Relaxed structures: Fm-3m Na2O(110) on I-42d CuGaS2(110)

2 cells of Na2O(110) on 1 of CuGaS2(110), with [1-12] along [1-11]; the film is strained by −2.9% and −4.2% in the plane and +2.2% along its normal. The learned potential PET-MAD placed the film on the substrate, for up to three pairs of terminations. DFT then relaxed up to 6 Å on each side of the interface, with the rest of the substrate held and the rest of the film rigid, and the same atoms of each slab alone.

The interface (12 Cu, 12 Ga, 40 Na, 20 O and 24 S atoms), relaxed in r2SCAN+rVV10:
108
Lattice="6.4373 0 0 -2.0646 6.0972 0 0 0 53.76" pbc="T T F"
S 3.248 2.337 6.517
S -1.048 5.406 6.841
Ga 2.928 0.373 7.362
Cu 5.068 3.237 7.37
Cu 2.353 2.87 8.538
S 0.088 2.283 8.749
S 2.195 5.25 8.716
Ga 4.312 6.092 8.714
S 3.263 2.287 10.583
Ga -1.013 3.061 10.593
S -1.018 5.346 10.6
Cu 1.143 6.093 10.578
Cu 0 0 12.469
S 0.029 2.285 12.471
Ga 2.186 3.049 12.469
S 2.218 5.337 12.467
Ga 3.219 0 14.345
S 3.25 2.288 14.346
Cu -1.032 3.049 14.345
S -1.003 5.334 14.343
Ga 0 0 16.221
S 0.031 2.288 16.219
Cu 2.186 3.049 16.221
S 2.216 5.334 16.222
Cu 3.219 0 18.096
S 3.248 2.285 18.095
Ga -1.032 3.049 18.096
S -1.001 5.337 18.098
Cu 0 0 19.972
S 0.029 2.285 19.974
Ga 2.186 3.049 19.972
S 2.218 5.337 19.97
Ga 3.219 0 21.848
S 3.25 2.288 21.85
Cu -1.032 3.049 21.848
S -1.003 5.334 21.846
Ga 0.004 0 23.74
S 0.047 2.288 23.686
S 2.231 5.309 23.685
Cu 2.212 3.02 23.767
Cu 3.184 0.005 25.475
Ga 5.38 3.072 25.508
S -1.015 5.353 25.649
S 3.251 2.273 25.668
S 0.069 2.275 27.326
S 2.231 5.378 27.312
Ga 2.186 3.18 27.538
Cu 4.372 6.071 27.612
Na 2.5 0.403 28.789
Na 4.895 3.578 29.058
O 2.699 2.708 29.288
O -1.534 5.76 29.619
Na 0.582 1.871 29.827
Na 2.778 5.055 29.808
Na 3.792 1.895 31.33
Na -0.431 5.01 31.443
O -0.485 2.693 31.578
Na 5.941 0.396 31.71
Na 1.653 3.479 31.699
O 1.738 5.728 31.652
Na 2.731 0.406 33.538
O 2.732 2.692 33.53
Na 4.896 3.442 33.502
Na 0.564 1.941 33.615
Na 2.765 4.99 33.627
O -1.502 5.743 33.577
Na 5.942 0.398 35.554
Na 3.793 1.939 35.554
O -0.478 2.693 35.552
Na 1.691 3.446 35.554
Na -0.458 4.987 35.554
O 1.708 5.742 35.552
Na 2.724 0.398 37.528
Na 0.574 1.939 37.528
O 2.74 2.693 37.526
Na 4.91 3.446 37.528
Na 2.761 4.987 37.528
O -1.511 5.742 37.526
Na 5.942 0.398 39.501
Na 3.793 1.939 39.501
O -0.478 2.693 39.499
Na 1.691 3.446 39.501
Na -0.458 4.987 39.501
O 1.708 5.742 39.499
Na 2.724 0.398 41.475
Na 0.574 1.939 41.474
O 2.74 2.693 41.473
Na 4.91 3.446 41.475
Na 2.761 4.987 41.474
O -1.511 5.742 41.473
Na 5.945 0.398 43.437
Na 3.795 1.937 43.436
O -0.476 2.693 43.42
Na 1.694 3.446 43.437
Na -0.456 4.986 43.436
O 1.71 5.742 43.42
Na 2.724 0.399 45.386
Na 0.575 1.939 45.385
Na 4.91 3.448 45.386
Na 2.762 4.988 45.385
O 2.742 2.693 45.459
O -1.509 5.742 45.459
O -0.475 2.696 47.257
O 1.712 5.744 47.257
Na 5.882 0.448 47.408
Na 3.863 1.892 47.406
Na 1.631 3.497 47.408
Na -0.388 4.941 47.406

The strained slab of Fm-3m Na2O(110) alone (40 Na and 20 O atoms), relaxed in r2SCAN+rVV10:
60
Lattice="6.4373 0 0 -2.0646 6.0972 0 0 0 32" pbc="T T F"
Na 2.609 0.49 7.101
Na 0.587 1.931 7.115
Na 4.793 3.534 7.104
Na 2.774 4.979 7.124
O 2.687 2.735 7.262
O -1.562 5.784 7.261
Na 5.885 0.442 9.132
Na 3.74 1.976 9.13
O -0.533 2.734 9.059
Na 1.631 3.486 9.132
Na -0.509 5.027 9.129
O 1.656 5.781 9.058
Na 2.671 0.435 11.079
Na 0.522 1.977 11.082
O 2.688 2.731 11.097
Na 4.857 3.484 11.077
Na 2.709 5.024 11.079
O -1.563 5.781 11.097
Na 5.887 0.436 13.045
Na 3.738 1.977 13.044
O -0.533 2.732 13.043
Na 1.636 3.485 13.045
Na -0.513 5.026 13.044
O 1.653 5.78 13.043
Na 2.669 0.436 15.018
Na 0.519 1.977 15.018
O 2.685 2.732 15.016
Na 4.855 3.485 15.018
Na 2.705 5.026 15.018
O -1.566 5.78 15.016
Na 5.887 0.436 16.992
Na 3.738 1.977 16.991
O -0.533 2.732 16.99
Na 1.636 3.485 16.992
Na -0.513 5.026 16.991
O 1.653 5.78 16.99
Na 2.669 0.436 18.965
Na 0.519 1.977 18.965
O 2.685 2.732 18.963
Na 4.855 3.485 18.965
Na 2.705 5.026 18.965
O -1.566 5.78 18.963
Na 5.89 0.436 20.927
Na 3.74 1.976 20.926
O -0.531 2.732 20.91
Na 1.639 3.485 20.927
Na -0.511 5.024 20.926
O 1.655 5.78 20.91
Na 2.669 0.438 22.876
Na 0.52 1.978 22.875
O 2.687 2.732 22.949
Na 4.855 3.486 22.876
Na 2.707 5.027 22.875
O -1.564 5.78 22.949
O -0.53 2.734 24.747
O 1.657 5.783 24.747
Na 5.827 0.486 24.899
Na 3.807 1.93 24.897
Na 1.576 3.535 24.899
Na -0.443 4.979 24.897
